Relaxed point defects in AgNa3Y4S4Se4 (Cm)

Each is one defect in a periodic cell, named by the atoms that it adds and removes. Nearby atoms may have rearranged, and its site needn't be the most stable one. Unless it was free, the lattice is the bulk crystal's, which may come from another functional.

S in place of one Y atom (Ag4Na12S17Se16Y15, charge +1), loosely relaxed in r2SCAN:
64
Lattice="-4.7317 -8.0865 6.5914 -4.7317 8.0865 6.5914 -9.6103 0 -6.6238" pbc="T T T"
Na -8.388 -1.963 -3.307
Na -8.385 1.962 -3.312
Se -13.107 -2.02 -1.678
Se -5.938 -1.953 -1.682
Se -5.92 1.94 -1.684
Se -13.104 2.023 -1.687
S -9.807 -4.091 -1.6
S -9.817 0 -1.621
S -9.805 4.081 -1.601
Y -10.867 -6.124 -0.008
Y -10.76 -2.052 -0.027
Y -3.684 -2.073 0
Na -7.22 -0.009 -0.022
Y -10.761 2.044 -0.021
Y -3.673 2.074 0.008
Y -10.863 6.116 -0.013
Ag -6.689 -3.833 0.072
Ag -6.73 3.823 0.052
Ag -13.892 0.035 0.188
S -11.74 -4.064 1.603
Se -8.395 -2.143 1.629
Se -1.258 -1.978 1.563
S -11.681 -0.009 1.64
S -4.569 -0.001 1.573
Se -1.254 1.972 1.566
Se -8.394 2.131 1.625
S -11.745 4.058 1.6
Na -5.889 -6.005 3.271
Y -16.643 -4.044 3.256
Na -13.144 -2.051 3.313
Na -5.963 -2 3.333
Y -9.512 0.001 3.282
Y -2.376 -0.007 3.278
Na -13.148 2.047 3.313
Na -5.966 1.995 3.331
Y -16.642 4.053 3.265
Na -5.897 6.005 3.265
Y -9.625 -4.067 3.359
Y -9.629 4.068 3.356
S -7.385 -0.004 4.94
S -7.384 -4.057 4.97
Se -10.707 -2.032 4.981
S -14.54 0 4.975
Se -10.713 2.03 4.981
S -7.389 4.057 4.97
Na -11.917 -0.001 6.527
Na -4.736 -4.044 6.582
Y -8.3 -2.009 6.579
Y -8.307 2.005 6.573
Na -4.736 4.042 6.583
Ag -18.599 -0.002 6.784
S -9.293 -4.031 8.233
Se -5.941 -1.992 8.206
S -16.486 -0.006 8.195
S -9.289 -0.001 8.185
Se -5.948 1.99 8.208
S -9.285 4.022 8.238
Se -13.168 -1.803 8.382
Se -13.151 1.805 8.386
S -13.814 0.019 9.809
Y -7.096 -0.005 9.874
S -12.251 0.009 11.241
Se -8.266 -2.019 11.512
Se -8.262 2.017 11.509

S in place of one Y atom (Ag4Na12S17Se16Y15, charge -1), loosely relaxed in r2SCAN:
64
Lattice="-4.7317 -8.0865 6.5914 -4.7317 8.0865 6.5914 -9.6103 0 -6.6238" pbc="T T T"
Na -8.382 1.918 -3.358
Na -8.366 -1.977 -3.347
S -9.846 -4.03 -1.718
Se -13.129 -2.044 -1.674
S -2.838 0.166 -1.669
Se -13.119 1.997 -1.68
S -9.82 -0.034 -1.634
S -9.81 4.01 -1.644
Se -6.061 2.012 -1.385
Na -14.322 -4.099 -0.025
Y -10.751 -2.099 -0.023
Y -3.75 -2.089 -0.001
Na -7.264 -0.155 0.009
Y -10.756 2.011 -0.024
Y -3.601 2.103 0.141
Ag -13.956 -0.005 0.194
Ag -7.005 4.188 0.491
Se -1.278 -1.948 1.527
S -11.708 -4.13 1.612
S -11.715 -0.048 1.605
S -4.593 -0.001 1.616
Se -8.392 2.01 1.591
Se -1.239 1.972 1.645
S -11.75 4.033 1.57
Se -8.438 6.102 1.644
Se -8.439 -2.118 1.658
Y -16.659 4.055 3.216
Y -9.444 -4.283 3.253
Y -16.658 -4.037 3.3
Na -13.107 -2.117 3.314
Na -5.978 -2.05 3.309
Y -9.52 -0.09 3.271
Y -2.388 -0.043 3.299
Na -13.118 2.045 3.297
Na -5.989 1.976 3.331
Y -9.555 4.112 3.261
S -9.209 -7.162 3.857
Se -10.618 1.95 4.839
Se -10.639 -2.166 4.911
S -14.525 -0.036 4.903
Se -10.723 6.026 4.945
S -7.336 -4.095 5.013
S -7.357 -0.043 4.953
S -7.365 4.069 4.969
Y -8.334 1.997 6.529
Ag -11.451 4.066 6.506
Y -15.478 -1.978 6.624
Y -8.323 -2.028 6.562
Na -11.928 -0.073 6.55
Y -15.455 1.968 6.554
Na -4.737 4.045 6.583
Ag -18.451 0.012 6.68
Se -12.936 2.275 7.807
Se -5.951 -2.025 8.207
S -16.458 0.023 8.166
S -9.296 -0.014 8.171
Se -5.957 1.974 8.178
S -9.259 3.995 8.233
S -9.289 -4.012 8.279
Na -10.753 -2 9.842
Na -10.723 2.038 9.78
Y -7.102 -0.014 9.872
Se -8.273 -2.024 11.509
Se -8.254 2.023 11.47

S in place of one Y atom (Ag4Na12S17Se16Y15, charge -3), loosely relaxed in r2SCAN:
64
Lattice="-4.7317 -8.0865 6.5914 -4.7317 8.0865 6.5914 -9.6103 0 -6.6238" pbc="T T T"
Se -10.83 2.068 -4.904
Na -8.395 -1.897 -3.394
Y -11.947 -4.003 -3.34
Na -8.312 1.972 -3.311
Se -13.129 -1.974 -1.672
Se -13.15 2.031 -1.671
S -9.844 4.043 -1.662
S -9.842 -4.024 -1.645
S -9.824 0.03 -1.628
S -2.125 0.081 -1.313
Se -6.378 -2.315 -1.224
Y -10.789 -6.101 0.008
Y -10.748 -2.026 -0.039
Na -7.184 0.129 -0.003
Y -10.768 2.081 -0.027
Ag -13.99 0.042 0.241
Ag -6.88 -4.413 0.763
S -11.752 -4.024 1.583
Se -8.409 -2.035 1.605
S -11.719 0.017 1.604
S -4.578 0.044 1.568
Se -8.467 2.064 1.632
S -11.771 4.098 1.597
Se -1.294 -1.998 1.659
Na -5.97 2.09 3.227
Y -9.536 -4.129 3.263
Y -16.677 -4.017 3.268
Na -13.115 -2.06 3.328
Na -5.938 -1.979 3.251
Y -9.494 0.048 3.262
Y -2.383 0.031 3.267
Na -13.123 2.112 3.342
Y -9.552 4.214 3.281
S -9.631 6.757 3.967
Se -17.796 -2.014 4.842
Se -10.596 -1.978 4.846
Se -17.816 2.077 4.82
S -7.309 -4.015 4.933
S -14.503 0.027 4.915
S -7.33 0.035 4.935
Se -10.642 2.034 4.916
Se -10.632 -6.029 4.973
S -7.321 4.046 4.958
Y -8.368 6.19 6.38
Y -8.275 -6.065 6.527
Y -8.299 -1.995 6.536
Ag -18.982 0.031 6.523
Y -8.314 2.057 6.54
Ag -11.374 -4.059 6.562
Na -4.728 -4.059 6.577
Y -15.447 -1.964 6.606
Na -11.924 -0.013 6.592
Na -4.756 4.128 6.567
Se -12.932 -2.34 7.86
S -16.739 0.013 7.948
S -9.185 -4.004 8.195
Se -5.928 -1.967 8.185
S -9.27 0.022 8.158
Se -5.942 2.03 8.192
S -9.214 4.088 8.184
Se -13.231 1.892 8.268
Na -10.799 -1.894 9.857
Y -7.087 0.021 9.869
Na -10.751 1.898 9.932

S in place of one Y atom (Ag4Na12S17Se16Y15, charge -5), loosely relaxed in r2SCAN:
64
Lattice="-4.7317 -8.0865 6.5914 -4.7317 8.0865 6.5914 -9.6103 0 -6.6238" pbc="T T T"
Se -10.826 2.09 -4.843
Na -8.246 -1.92 -3.264
Na -8.321 1.956 -3.274
Se -13.155 -1.973 -1.662
Se -13.158 2.022 -1.654
S -9.876 4.01 -1.701
S -9.89 -4.019 -1.618
S -9.826 0.013 -1.607
Se -6.377 -2.642 -1.116
Na -7.117 -0.045 -0.094
Y -10.774 -6.101 0.033
Y -10.778 -2.007 0.001
Y -10.749 2.092 -0.001
Ag -7.773 -4.358 0.145
Ag -14.043 -8.048 0.165
Ag -14.038 0.042 0.226
S -11.774 -4.034 1.612
S -11.756 0.039 1.622
S -4.573 0.041 1.575
Se -8.448 2.048 1.611
S -11.753 4.109 1.594
Se -8.514 -6.201 1.72
Se -8.512 -1.975 1.68
Se -1.245 -1.985 1.704
Na -5.952 -2.05 3.149
Y -2.377 -4.001 3.249
Na -5.98 2.072 3.222
Y -9.54 -4.107 3.284
Y -2.38 0.024 3.265
Y -9.489 0.089 3.284
Na -13.082 2.142 3.344
Y -2.405 4.071 3.307
Y -9.489 4.421 3.336
Na -13.119 -2.061 3.391
S -8.975 6.917 3.848
Se -17.824 -1.985 4.841
Se -17.804 2.063 4.845
Se -10.604 -6.099 4.926
S -7.311 -3.997 4.936
Se -10.588 -1.96 4.874
S -14.511 0.047 4.913
Se -10.616 2.014 4.899
S -7.315 0.027 4.951
S -7.247 3.994 4.981
S -6.633 -7.885 5.47
Y -8.396 6.203 6.275
Y -8.244 -6.088 6.524
Ag -11.426 -4.222 6.472
Y -8.308 -1.988 6.539
Y -8.34 2.1 6.549
Na -4.74 -4.094 6.582
Y -15.452 -1.985 6.585
Na -11.928 0.027 6.602
Na -4.765 4.145 6.575
Se -12.936 -2.449 7.619
S -16.626 0 8.057
S -9.214 -4.01 8.167
Se -5.933 -1.978 8.208
S -9.277 0.015 8.174
Se -5.924 2.025 8.21
S -9.222 4.036 8.221
Na -11.031 -1.687 9.873
Y -7.1 0.038 9.872
Na -10.73 1.997 9.873

S in place of one Y atom (Ag4Na12S17Se16Y15, charge -2, atomic moments summing to 0.8 μB), loosely relaxed in r2SCAN:
64
Lattice="-4.7317 -8.0865 6.5914 -4.7317 8.0865 6.5914 -9.6103 0 -6.6238" pbc="T T T"
Na -8.337 -1.965 -3.333
Na -8.335 1.933 -3.337
S -3.962 -0.012 -1.989
S -9.827 -4.044 -1.657
Se -13.121 -2.013 -1.691
Se -13.13 2.015 -1.686
S -9.821 4.035 -1.663
S -9.805 -0.007 -1.621
Ag -7.481 -4.15 -0.088
Y -3.613 -1.942 -0.105
Na -7.136 0.001 -0.084
Y -3.622 1.946 -0.105
Ag -7.519 4.145 -0.102
Y -10.766 -2.041 -0.031
Y -10.768 2.035 -0.04
Ag -13.972 -0.001 0.17
Se -8.394 5.989 1.547
Se -8.392 -5.986 1.552
S -11.763 -4.05 1.573
Se -8.448 -2.012 1.645
Se -1.221 -1.997 1.637
S -11.735 0 1.615
S -4.562 -0.002 1.617
Se -8.453 2.009 1.647
Se -1.221 1.995 1.625
S -11.762 4.039 1.573
Na -5.957 -2.053 3.236
Na -5.956 2.054 3.228
Y -9.569 -4.117 3.271
Na -13.125 -2.06 3.301
Y -9.541 -0.004 3.303
Y -2.357 0.008 3.266
Na -13.126 2.057 3.31
Y -9.567 4.125 3.271
Se -17.83 -2.033 4.849
S -7.348 -4.078 4.924
Se -10.662 -2.021 4.934
S -14.511 -0.006 4.935
S -7.361 0.003 4.93
Se -17.835 2.029 4.862
Se -10.654 2.021 4.935
S -7.345 4.081 4.924
Se -10.897 -5.743 5.153
Se -10.895 5.743 5.161
Na -4.754 -4.08 6.541
Y -8.301 -2.042 6.544
Na -4.749 4.085 6.547
Y -15.495 -1.983 6.606
Na -11.926 0 6.634
Y -15.495 1.969 6.609
Y -8.295 2.045 6.553
Ag -18.545 -0.004 6.704
S -9.216 -4.052 8.172
Se -5.934 -1.994 8.187
S -16.491 -0.01 8.166
S -9.263 0.002 8.157
Se -5.92 1.99 8.184
S -9.218 4.056 8.174
Y -7.074 -4.066 9.834
Na -10.672 -2.06 9.758
Na -10.671 2.068 9.762
Y -7.073 4.051 9.832
Y -7.09 0.005 9.868
S -11.428 0.023 11.796

S in place of one Y atom (Ag4Na12S17Se16Y15, charge -4, atomic moments summing to 0.7 μB), loosely relaxed in r2SCAN:
64
Lattice="-4.7317 -8.0865 6.5914 -4.7317 8.0865 6.5914 -9.6103 0 -6.6238" pbc="T T T"
Se -10.811 2.068 -4.888
Na -8.272 -1.902 -3.305
Na -8.308 1.965 -3.292
Se -13.129 -1.972 -1.663
Se -13.126 2.017 -1.66
S -9.837 4.029 -1.676
S -9.855 -4.03 -1.643
S -9.804 0.018 -1.606
Se -6.335 -2.58 -1.144
Na -7.11 -0.007 -0.066
Y -10.776 -6.122 0.04
Y -10.756 -2.011 -0.011
Y -10.731 2.09 -0.003
Ag -7.889 -4.298 0.08
Ag -14.013 0.039 0.231
S -11.745 -4.03 1.603
S -11.73 0.026 1.612
S -4.566 0.045 1.589
Se -8.433 2.05 1.624
S -11.747 4.106 1.595
Se -8.489 -6.192 1.714
Se -8.465 -1.995 1.675
Se -1.241 -1.995 1.681
Y -2.374 -4.003 3.246
Na -5.934 -2.032 3.191
Na -5.971 2.076 3.245
Na -5.986 -6.071 3.27
Y -9.53 -4.122 3.296
Y -16.693 -4.022 3.271
Na -13.106 -2.058 3.347
Y -16.695 0.029 3.26
Y -2.357 0.016 3.263
Y -9.492 0.087 3.292
Na -13.084 2.11 3.308
Y -9.523 4.317 3.318
S -9.304 6.873 3.951
Se -17.803 -2.007 4.845
Se -17.802 2.067 4.848
S -7.3 -4.002 4.946
Se -10.594 -1.966 4.871
S -14.486 0.039 4.923
Se -10.631 2.032 4.919
Se -10.63 -6.049 4.968
S -7.322 0.024 4.954
S -7.278 4.042 4.973
S -6.759 -7.954 5.339
Y -8.39 6.191 6.368
Y -8.255 -6.085 6.521
Ag -11.401 -4.135 6.549
Na -4.721 -4.069 6.575
Y -15.443 -1.973 6.595
Y -8.303 -1.993 6.551
Ag -18.874 0.021 6.633
Na -11.915 0.028 6.6
Y -8.327 2.08 6.551
Na -4.754 4.122 6.567
Se -12.925 -2.373 7.768
S -16.685 -0.004 8.004
S -9.19 -4.019 8.191
Se -5.923 -1.971 8.2
S -9.262 0.02 8.18
Se -5.928 2.02 8.205
S -9.224 4.051 8.202
Na -10.96 -1.77 9.892

Se in place of one Na atom (Ag4Na11S16Se17Y16, charge +1), loosely relaxed in r2SCAN:
64
Lattice="-4.7317 -8.0865 6.5914 -4.7317 8.0865 6.5914 -9.6103 0 -6.6238" pbc="T T T"
Se -8.524 2.054 -2.028
S -9.82 -0.04 -1.788
S -9.788 -4.046 -1.689
Se -13.085 -1.994 -1.69
S -2.689 0.008 -1.666
Se -13.049 2.005 -1.679
Na -14.249 -4.072 0.002
Y -10.747 -2.095 -0.037
Y -10.715 2.014 0.024
Na -7.017 0.007 0.105
Ag -13.975 0.033 0.232
Ag -13.961 -8.009 0.289
S -11.692 -4.018 1.542
Se -8.369 -2.011 1.566
S -11.667 -0.005 1.575
S -4.596 0.001 1.565
Se -1.242 1.988 1.592
S -11.701 4.026 1.551
Se -8.406 6.052 1.601
Se -8.37 2.047 1.663
Y -9.5 -4.001 3.189
Na -13.085 -2 3.178
Y -2.446 -0.002 3.202
Y -16.678 4.032 3.25
Na -13.123 6.012 3.208
Na -5.947 -2.023 3.322
Y -9.509 -0.007 3.307
Na -13.129 2.035 3.282
Y -9.543 4.048 3.298
Na -5.943 1.999 3.361
S -14.496 -4.033 4.795
Se -10.659 -6.002 4.902
S -7.372 -4.069 4.935
Se -17.788 -2.052 4.895
Se -10.69 -2.067 4.906
S -14.506 -0.029 4.938
S -7.36 -0.009 4.947
Se -17.843 1.979 4.893
Se -10.685 2.034 4.929
Se -10.712 6.066 4.915
S -7.354 4.036 4.966
Y -8.319 -2.014 6.533
Na -11.903 -0.009 6.543
Y -15.497 2.031 6.53
Y -8.339 6.053 6.537
Y -8.249 -6.079 6.574
Y -15.513 -1.968 6.592
Y -8.322 1.995 6.575
Na -4.725 4.024 6.558
Ag -11.527 4.041 6.818
Ag -11.545 -3.853 7.012
S -9.271 -4.066 8.192
Se -5.956 -2.019 8.169
S -16.424 -0.025 8.176
S -9.291 -0.027 8.185
Se -13.131 2.028 8.179
Se -5.947 1.989 8.192
S -9.268 4.036 8.213
Se -5.976 6.08 8.164
Y -7.129 -4.07 9.792
Y -14.266 -0.019 9.832
Na -10.675 -1.978 9.932
Y -7.082 -0.019 9.857
Na -10.686 1.988 9.882

Se in place of one Na atom (Ag4Na11S16Se17Y16, charge +3), loosely relaxed in r2SCAN:
64
Lattice="-4.7317 -8.0865 6.5914 -4.7317 8.0865 6.5914 -9.6103 0 -6.6238" pbc="T T T"
Ag -9.268 0.006 -6.062
Na -8.422 -2.057 -3.299
Y -4.805 -0.029 -3.254
Na -8.433 2.036 -3.308
Se -13.128 -2.024 -1.687
S -9.789 -0.012 -1.664
S -2.65 -0.013 -1.65
Se -13.119 2.016 -1.688
S -9.786 4.052 -1.656
S -9.789 -4.069 -1.646
Y -10.775 -2.014 -0.083
Y -10.759 2.001 -0.083
Y -10.825 -5.965 -0.018
Na -7.183 -0.017 -0.036
Y -3.602 1.993 -0.016
Y -10.768 5.968 -0.013
Ag -13.899 0.005 0.136
Ag -6.778 3.923 0.279
Ag -6.694 -3.752 0.355
S -11.723 -4.05 1.597
Se -8.429 -2.093 1.616
S -11.705 -0.005 1.617
S -4.579 -0.024 1.584
Se -8.408 2.035 1.62
S -11.702 4.04 1.591
Na -13.124 -2.112 3.184
Y -9.494 -0.023 3.23
Na -13.127 2.133 3.153
Y -9.478 4.112 3.174
Y -16.677 -4.04 3.269
Na -5.954 -1.987 3.322
Y -2.38 -0.004 3.269
Na -5.941 1.952 3.303
Y -16.671 4.039 3.277
Na -5.934 -6.073 3.39
Y -9.641 -3.952 3.365
Na -5.937 6.057 3.362
Se -10.694 -6.058 4.887
S -7.415 -4.048 4.92
Se -17.773 -1.941 4.93
S -7.414 -0.005 4.945
Se -17.794 1.946 4.921
S -7.416 3.995 4.938
Se -10.689 5.998 4.888
Se -10.771 -1.95 4.994
S -14.031 0.048 5.136
Se -10.845 1.913 5.07
Se -12.193 0.233 6.378
Na -4.773 -4.042 6.557
Y -8.308 -2.033 6.557
Y -8.265 2.004 6.577
Na -4.737 4.039 6.561
Y -8.317 6.066 6.576
Se -13.05 -1.981 8.139
S -16.359 -0.002 8.142
S -9.413 -0.002 8.121
Se -12.978 1.931 8.065
Se -5.968 -6.073 8.191
S -9.265 -4.035 8.215
Se -5.975 -1.952 8.222
Se -5.963 1.949 8.227
S -9.252 3.994 8.225
Se -5.956 6.057 8.196
Y -7.347 -0.002 9.71

Se in place of one Na atom (Ag4Na11S16Se17Y16, charge -1), loosely relaxed in r2SCAN:
64
Lattice="-4.7317 -8.0865 6.5914 -4.7317 8.0865 6.5914 -9.6103 0 -6.6238" pbc="T T T"
Y -11.951 -4.004 -3.327
S -9.798 -4.012 -1.672
Se -13.101 -1.963 -1.684
S -9.779 0.022 -1.651
Se -13.121 2.008 -1.685
S -9.87 4.049 -1.679
S -2.611 0.019 -1.628
Y -10.756 -2.017 -0.055
Y -10.794 2.057 -0.072
Y -3.574 -1.991 -0.032
Na -7.156 0.008 -0.03
Ag -14.099 0.013 0.419
Ag -6.935 -4.093 0.53
Ag -6.989 4.06 0.947
S -11.694 -4.048 1.527
Se -1.216 -1.97 1.614
S -11.726 0.013 1.586
S -4.554 0.027 1.588
Se -8.425 2.013 1.595
S -11.719 4.068 1.56
Se -8.438 -1.983 1.673
Y -9.42 -4.183 3.131
Y -9.508 4.125 3.246
Na -13.1 -5.988 3.282
Na -13.148 -1.995 3.299
Y -2.354 0.026 3.27
Y -9.57 0.12 3.301
Na -13.109 2.051 3.346
Na -13.105 6.058 3.277
Na -5.969 -1.946 3.371
Na -5.951 1.958 3.364
Se -10.62 -6.121 4.878
S -7.364 -3.992 4.948
Se -17.848 -1.984 4.901
S -14.603 0.012 4.887
Se -17.85 2.054 4.894
Se -10.655 2.244 4.931
Se -10.666 6.07 4.946
S -7.424 -0.001 4.96
S -7.321 4.069 4.959
Se -11.03 -3.091 5.152
Se -11.095 -0.742 5.442
Y -8.31 -6.04 6.543
Na -4.79 -4.003 6.518
Y -15.476 -1.994 6.527
Y -8.635 -1.958 6.513
Y -15.471 2.013 6.499
Na -4.734 4.08 6.548
Y -8.352 2.038 6.578
Ag -18.633 0.067 6.715
Se -6.062 -2.003 8.132
Se -13.088 1.932 8.102
Se -5.946 -6.066 8.193
Se -13.152 -1.941 8.193
S -16.443 0.017 8.189
Se -5.95 2.066 8.193
S -9.265 4.098 8.224
S -9.246 -4.072 8.273
S -9.253 0.084 8.278
Y -7.093 0.019 9.831
Y -7.085 -4.016 9.869
Na -10.684 -1.886 9.922
Y -14.238 -0.013 9.873
Na -10.681 1.981 9.875

Se in place of one Na atom (Ag4Na11S16Se17Y16, charge -3), relaxed in r2SCAN:
64
Lattice="-4.7317 -8.0865 6.5914 -4.7317 8.0865 6.5914 -9.6103 0 -6.6238" pbc="T T T"
Ag -9.223 0.118 -6.202
Y -11.507 0.144 -3.415
Y -4.849 0.004 -3.294
Se -9.493 2.04 -3.003
Se -13.071 -1.934 -1.782
S -2.722 -0.024 -1.683
Se -12.949 1.975 -1.712
Se -6.093 2.021 -1.737
S -9.83 -4.106 -1.635
S -9.632 -0.44 -1.412
Y -10.376 2.055 -0.35
Na -14.285 -3.977 -0.101
Na -14.225 3.953 -0.089
Y -10.82 -6.046 -0.009
Y -3.552 -1.984 -0.017
Na -7.183 -0.083 -0.031
Y -3.861 2.012 -0.045
Y -10.893 -2.09 0.054
Y -10.931 6.131 0.057
Ag -13.877 -0.001 0.178
Ag -6.85 -4.011 0.338
Se -8.428 -6.037 1.619
S -11.782 -4.082 1.614
S -11.666 0.048 1.616
S -4.533 -0.045 1.62
Se -8.273 2.025 1.641
S -11.691 3.984 1.578
Se -8.419 6.085 1.649
Se -8.419 -2.079 1.67
Y -16.254 -4.188 3.216
Y -9.515 4.035 3.223
Y -9.637 -4.056 3.292
Na -13.104 -2.007 3.302
Na -5.945 -1.969 3.31
Y -16.7 -0.029 3.268
Y -9.513 0.009 3.258
Na -13.105 2.04 3.253
Y -16.649 4.071 3.265
Na -13.093 5.95 3.347
Na -5.953 6.069 3.301
Na -6.018 -6.098 3.382
Na -5.821 1.966 3.359
Se -17.833 -2.058 4.835
S -7.455 -4.011 4.919
Se -10.688 -1.982 4.95
Se -10.661 2.044 4.932
S -7.372 -0.004 4.961
S -14.562 0.073 4.968
S -7.332 4.023 4.968
Se -10.655 5.985 4.953
S -14.378 -3.577 5.18
Na -12.005 0.022 6.538
Y -8.324 -2.044 6.584
Y -8.308 2.008 6.565
Ag -11.505 -4.051 6.765
Se -6.159 -6.082 7.616
Se -5.861 6.02 8.149
Se -5.898 -1.955 8.154
S -9.293 0.007 8.188
Se -5.95 1.987 8.194
S -9.248 4.035 8.212
S -9.251 -4.018 8.255
S -16.457 0.051 8.256
Se -8.238 2.024 11.474

Se in place of one Na atom (Ag4Na11S16Se17Y16, charge +2, atomic moments summing to 0.7 μB), loosely relaxed in r2SCAN:
64
Lattice="-4.7317 -8.0865 6.5914 -4.7317 8.0865 6.5914 -9.6103 0 -6.6238" pbc="T T T"
Ag -9.263 0.009 -6.083
Na -8.436 2.019 -3.262
Se -13.127 -2.027 -1.689
S -9.793 -0.032 -1.656
S -2.622 -0.002 -1.667
Se -13.119 2.009 -1.687
S -9.819 -4.089 -1.617
S -9.8 4.05 -1.648
Y -10.78 -2.018 -0.056
Y -10.756 1.994 -0.063
Y -10.899 -5.974 -0.003
Na -7.16 -0.03 -0.047
Y -3.592 1.994 -0.032
Y -10.79 5.931 0.043
Ag -13.916 0.007 0.158
Ag -6.768 4.002 0.221
Ag -6.673 -3.769 0.349
S -11.759 -4.048 1.615
Se -8.427 -2.103 1.61
S -11.708 -0.012 1.631
S -4.559 -0.022 1.576
Se -8.374 2.027 1.566
S -11.734 3.998 1.603
Se -8.364 6.009 1.603
Na -13.132 -2.112 3.23
Y -9.478 0.02 3.248
Na -13.084 2.114 3.227
Na -5.928 -6.089 3.335
Y -16.684 -4.038 3.275
Na -5.958 -1.985 3.311
Y -2.379 -0.004 3.27
Na -5.929 1.979 3.277
Y -16.669 4.033 3.271
Y -9.483 4.022 3.253
Na -13.135 6.002 3.328
Y -9.512 8.013 3.325
Y -9.657 -3.929 3.379
Se -10.669 -6.072 4.874
S -7.405 -4.052 4.907
Se -17.775 -1.941 4.927
S -7.367 -0.021 4.94
Se -17.839 1.955 4.909
Se -10.622 2.05 4.932
Se -10.666 6.022 4.913
Se -10.761 -1.939 4.984
S -7.31 4.04 4.954
S -14.258 0.008 5.116
Se -12.446 0.302 6.355
Y -8.249 2.021 6.534
Na -4.778 -4.039 6.554
Y -8.318 -2.018 6.55
Na -4.738 4.044 6.55
Y -8.287 6.068 6.562
Se -13.022 1.951 8.031
S -9.37 0.013 8.124
Se -5.964 -6.07 8.197
S -9.254 -4.037 8.203
Se -5.969 -1.965 8.227
S -16.38 -0.01 8.178
Se -5.935 1.962 8.242
S -9.233 4.003 8.217
Se -5.938 6.058 8.218
Y -7.304 0.008 9.718
Na -10.671 -2.013 9.895

Se in place of one Na atom (Ag4Na11S16Se17Y16, charge -2, atomic moments summing to 0.7 μB), loosely relaxed in r2SCAN:
64
Lattice="-4.7317 -8.0865 6.5914 -4.7317 8.0865 6.5914 -9.6103 0 -6.6238" pbc="T T T"
Y -11.613 0.133 -3.387
Y -4.856 -0.003 -3.296
Se -9.591 2.296 -3.21
Se -13.064 -1.942 -1.748
S -2.721 -0.03 -1.685
Se -13.008 1.99 -1.701
Se -6.052 2.019 -1.696
S -9.819 -4.09 -1.634
S -9.664 -0.318 -1.464
Y -10.487 2.056 -0.292
Na -14.256 3.977 -0.062
Y -10.8 -6.045 -0.001
Na -14.263 -4.011 -0.033
Y -10.821 -2.068 0.027
Y -3.559 -1.996 -0.011
Na -7.185 -0.071 -0.027
Y -3.781 2.003 -0.049
Y -10.879 6.138 0.074
Ag -13.886 -0.02 0.191
Ag -6.85 -4.01 0.359
Se -8.416 -6.044 1.629
S -11.737 -4.039 1.59
S -4.506 -0.029 1.642
S -11.656 0.058 1.595
Se -8.312 2.039 1.622
S -11.7 3.984 1.569
Se -8.415 6.076 1.649
Se -8.401 -2.068 1.668
Y -16.43 -4.117 3.232
Y -9.525 4.039 3.241
Y -9.612 -4.054 3.289
Na -13.11 -2.036 3.306
Na -5.934 -1.97 3.327
Y -16.696 0.007 3.262
Y -9.51 0.014 3.264
Na -13.103 2.042 3.259
Na -5.868 1.961 3.341
Y -16.65 4.067 3.264
Na -5.972 6.079 3.307
Na -5.997 -6.099 3.376
Na -13.106 5.975 3.352
Se -17.833 -2.049 4.855
Se -10.679 -1.995 4.949
Se -17.829 2.037 4.863
Se -10.66 2.04 4.935
S -7.426 -4.03 4.95
S -14.559 0.044 4.976
S -7.371 -0.001 4.965
S -7.337 4.025 4.971
Se -10.662 5.996 4.96
S -14.393 -3.673 5.212
Y -8.318 -2.026 6.577
Na -11.969 0.01 6.554
Y -8.31 2.012 6.575
Ag -11.46 -4.073 6.737
Ag -18.599 -0.087 6.73
Se -6.053 -6.264 7.622
Se -5.915 -1.977 8.183
S -9.289 0 8.199
Se -5.943 1.985 8.195
S -9.252 4.036 8.223
Se -5.89 6.029 8.183
S -9.218 -4.031 8.265
S -16.471 0.037 8.253

Se in place of one Ag atom (Ag3Na12S16Se17Y16, charge +3), loosely relaxed in r2SCAN:
64
Lattice="-4.7317 -8.0865 6.5914 -4.7317 8.0865 6.5914 -9.6103 0 -6.6238" pbc="T T T"
Se -9.436 0.011 -6.344
Se -10.715 -1.862 -5.077
Se -10.705 1.854 -5.079
Y -11.998 -4.106 -3.26
Y -12.002 4.113 -3.257
Na -8.387 2.131 -3.184
S -9.84 -4.038 -1.683
Se -13.123 -2.043 -1.687
S -9.816 -0.004 -1.659
Se -13.123 2.041 -1.692
S -9.841 4.038 -1.681
S -2.498 -0.001 -1.565
Y -10.693 -5.981 -0.081
Y -10.708 5.978 -0.08
Y -10.762 -2.013 -0.009
Na -7.187 0.002 -0.013
Y -10.765 2.009 -0.015
Y -3.627 2.028 -0.029
Ag -6.719 -3.957 0.199
Ag -13.978 0.033 0.262
Se -8.445 -6.098 1.608
S -11.743 -4.073 1.571
Se -8.384 -2.074 1.583
S -11.718 -0.004 1.624
S -4.534 -0.003 1.598
Se -8.388 2.072 1.587
S -11.741 4.063 1.572
Y -9.54 -4.037 3.268
Na -13.098 -2.029 3.294
Na -5.981 -1.979 3.314
Y -9.505 -0.005 3.284
Na -13.101 2.027 3.298
Na -5.981 1.978 3.309
Y -9.543 4.046 3.27
Y -2.451 -0.002 3.385
Na -13.123 5.958 3.397
Se -10.647 -6.119 4.895
Se -10.681 -2.059 4.948
Se -17.889 -1.935 4.943
S -7.358 -0.001 4.949
Se -10.679 2.056 4.944
Se -10.653 6.122 4.895
S -7.35 -4.074 4.967
S -14.557 -0.004 4.99
Se -17.895 1.927 4.96
S -7.351 4.063 4.968
Y -8.305 -2.012 6.539
Na -11.896 -0.001 6.544
Y -8.309 2.007 6.545
Na -4.738 -4.016 6.576
Na -4.746 4.021 6.567
Y -8.357 6.054 6.561
Ag -11.482 -4.083 6.804
S -16.987 0.013 7.976
S -9.22 -4.082 8.236
Se -5.946 -2.051 8.236
Se -13.179 -1.993 8.19
S -9.259 -0.005 8.187
Se -5.946 2.05 8.234
S -9.223 4.072 8.24
Na -10.688 -2.051 9.832
Y -7.038 0.001 9.802
Na -10.684 2.051 9.827
Y -13.988 -0.006 10.012
